Relaxed point defects in Ba2PdZn (R3m)

Each is one defect in a periodic cell, named by the atoms that it adds and removes. Nearby atoms may have rearranged, and its site needn't be the most stable one. Unless it was free, the lattice is the bulk crystal's, which may come from another functional.

One Zn vacancy (Ba24Pd12Zn11, net moment 0.1 μB), relaxed in r2SCAN+rVV10:
47
Lattice="-4.5255 -10.4513 8.3589 -4.5255 13.0641 -16.7178 2.2628 -22.209 8.3589" pbc="T T T"
Zn -4.569 10.414 -14.576
Ba -4.539 5.218 -12.438
Ba -4.589 2.66 -8.256
Pd -4.539 -2.62 -6.257
Zn -4.58 -7.858 -6.217
Pd -2.438 -6.426 -6.245
Zn -6.812 -3.933 -6.221
Zn -2.265 -3.868 -6.224
Zn -4.482 -0.027 -6.224
Pd -6.784 1.102 -6.245
Pd -2.249 1.311 -6.23
Zn -2.205 3.904 -6.217
Ba -2.197 -9.107 -4.187
Ba -4.529 -13.072 -4.078
Ba -6.797 -9.144 -4.078
Ba -4.525 -5.22 -4.112
Ba -6.783 -1.309 -4.112
Ba -2.25 -1.299 -4.078
Ba -6.781 -11.753 -0.001
Ba -2.267 -11.747 -0.003
Ba -4.518 -7.847 -0.003
Ba -0.016 -7.848 0.007
Ba -2.258 -3.926 -0.009
Ba -6.704 -19.547 0.131
Ba -4.517 -15.755 0.103
Pd -2.068 -16.871 2.119
Zn -2.247 -14.313 2.142
Pd -4.515 -13.055 2.129
Pd 0.022 -13.046 2.116
Zn -4.524 -10.45 2.149
Zn -0.018 -10.455 2.143
Pd -2.272 -9.15 2.134
Zn -2.275 -6.546 2.143
Pd -4.499 -5.216 2.116
Pd -0.023 -5.25 2.12
Ba -2.341 -19.542 4.144
Ba -4.518 -15.772 4.144
Ba 0.018 -15.667 4.258
Ba -2.264 -11.752 4.293
Ba -4.521 -7.843 4.293
Ba -2.266 -22.202 8.349
Ba -4.512 -26.12 8.366
Ba -0.013 -18.296 8.364
Ba -2.275 -14.379 8.364
Zn -2.253 -24.816 10.496
Pd 0.005 -23.513 10.471
Pd -2.295 -19.604 10.479
